Relaxed surfaces of BaRuO3 (P63/mmc)

Miller indices refer to the conventional cell with roughly a = 5.7 Å, c = 14.1 Å. A slab's termination, or an adsorbate's site, needn't be the most stable one. Unless it was free, the lattice is the bulk crystal's, which may come from another functional.

A (10-10) slab (18 Ba, 54 O and 18 Ru atoms, net moment 36 μB), relaxed in r2SCAN:
90
Lattice="5.7444 0 0 0 14.1236 0 0 0 30.5774" pbc="T T F"
O 1.273 3.531 8.077
O 4.471 3.531 8.077
Ru 0 2.237 8.77
Ru 0 4.825 8.77
Ba 0 8.281 8.864
O 2.872 8.469 8.889
O 2.872 12.716 8.889
Ba 0 12.905 8.864
O 1.41 0.933 9.378
O 4.334 0.933 9.378
O 1.41 6.129 9.378
O 4.334 6.129 9.378
Ba 2.872 3.531 10.17
Ru 2.872 7.13 10.239
Ru 2.872 14.056 10.239
O 0 3.531 10.26
O 0 10.593 10.399
Ba 2.872 10.593 10.49
O 1.436 8.147 11.213
O 4.308 8.147 11.213
O 1.436 13.038 11.213
O 4.308 13.038 11.213
O 2.872 1.219 11.871
O 2.872 5.843 11.871
Ba 0 1.257 11.988
Ba 0 5.805 11.988
Ru 0 9.281 12.012
Ru 0 11.905 12.012
O 1.32 10.593 12.754
O 4.424 10.593 12.754
O 1.563 3.531 12.859
O 4.182 3.531 12.859
Ru 2.872 2.205 13.581
Ru 2.872 4.857 13.581
O 0 8.266 13.71
Ba 2.872 8.336 13.666
Ba 2.872 12.849 13.666
O 0 12.92 13.71
O 1.423 1.103 14.418
O 4.321 1.103 14.418
O 1.423 5.959 14.418
O 4.321 5.959 14.418
O 2.872 3.531 15.116
Ru 0 0 15.289
Ba 0 3.531 15.253
Ru 0 7.062 15.289
Ba 0 10.593 15.324
O 2.872 10.593 15.462
O 1.423 8.164 16.159
O 4.321 8.164 16.159
O 1.423 13.021 16.159
O 4.321 13.021 16.159
O 0 1.204 16.867
Ba 2.872 1.274 16.911
Ba 2.872 5.787 16.911
O 0 5.858 16.867
Ru 2.872 9.267 16.997
Ru 2.872 11.919 16.997
O 1.563 10.593 17.718
O 4.182 10.593 17.718
O 1.32 3.531 17.823
O 4.424 3.531 17.823
Ru 0 2.219 18.565
Ru 0 4.843 18.565
Ba 0 8.319 18.59
Ba 0 12.866 18.59
O 2.872 8.281 18.706
O 2.872 12.905 18.706
O 1.436 1.085 19.364
O 4.308 1.085 19.364
O 1.436 5.976 19.364
O 4.308 5.976 19.364
Ba 2.872 3.531 20.087
O 0 3.531 20.178
Ru 2.872 0.068 20.338
Ru 2.872 6.994 20.338
O 0 10.593 20.318
Ba 2.872 10.593 20.407
O 1.41 7.995 21.2
O 4.334 7.995 21.2
O 1.41 13.19 21.2
O 4.334 13.19 21.2
Ba 0 1.219 21.714
O 2.872 1.407 21.688
O 2.872 5.655 21.688
Ba 0 5.843 21.714
Ru 0 9.299 21.807
Ru 0 11.887 21.807
O 1.273 10.593 22.5
O 4.471 10.593 22.5

A (0001) slab (12 Ba, 36 O and 12 Ru atoms, net moment 20 μB), relaxed in r2SCAN:
60
Lattice="5.7444 0 0 0 9.9496 0 0 0 29.9236" pbc="T T F"
Ru 0 9.914 8.523
O 1.624 0.68 8.732
O 4.12 0.68 8.732
O 0 8.058 8.701
O 2.872 3.188 9.054
Ba 0 3.488 9.189
O 1.398 5.763 9.19
O 4.346 5.763 9.19
Ba 2.872 8.009 9.272
Ru 2.872 1.624 9.966
Ru 0 6.592 10.064
O 2.872 0.108 11.414
O 1.573 2.361 11.376
O 4.172 2.361 11.376
Ba 2.872 4.914 11.367
O 0 5.125 11.471
O 1.315 7.436 11.457
O 4.429 7.436 11.457
Ba 0 0.009 11.656
Ru 2.872 1.64 12.709
Ru 0 6.656 12.757
Ba 0 3.329 13.697
Ba 2.872 8.273 13.669
O 2.872 3.333 13.782
O 1.447 5.794 13.823
O 4.298 5.794 13.823
O 1.43 0.843 13.853
O 4.314 0.843 13.853
O 0 8.31 13.853
Ru 2.872 4.966 14.92
Ru 0 0.009 15.003
O 0 1.641 16.142
O 1.442 4.132 16.071
O 4.303 4.132 16.071
O 2.872 6.614 16.07
O 1.425 9.13 16.101
O 4.319 9.13 16.101
Ba 2.872 1.646 16.226
Ba 0 6.651 16.255
Ru 0 3.335 17.214
Ru 2.872 8.268 17.166
Ba 2.872 4.966 18.267
O 1.299 2.614 18.548
O 4.445 2.614 18.548
O 0 4.867 18.51
O 1.557 7.488 18.467
O 4.187 7.488 18.467
O 2.872 9.799 18.452
Ba 0 0.061 18.557
Ru 2.872 8.333 19.859
Ru 0 3.351 19.958
Ba 2.872 1.487 20.735
Ba 0 6.915 20.652
O 1.474 9.161 20.733
O 4.271 9.161 20.733
O 0 1.787 20.87
O 1.248 4.294 21.191
O 4.496 4.294 21.191
O 2.872 6.867 21.223
Ru 2.872 5.01 21.401
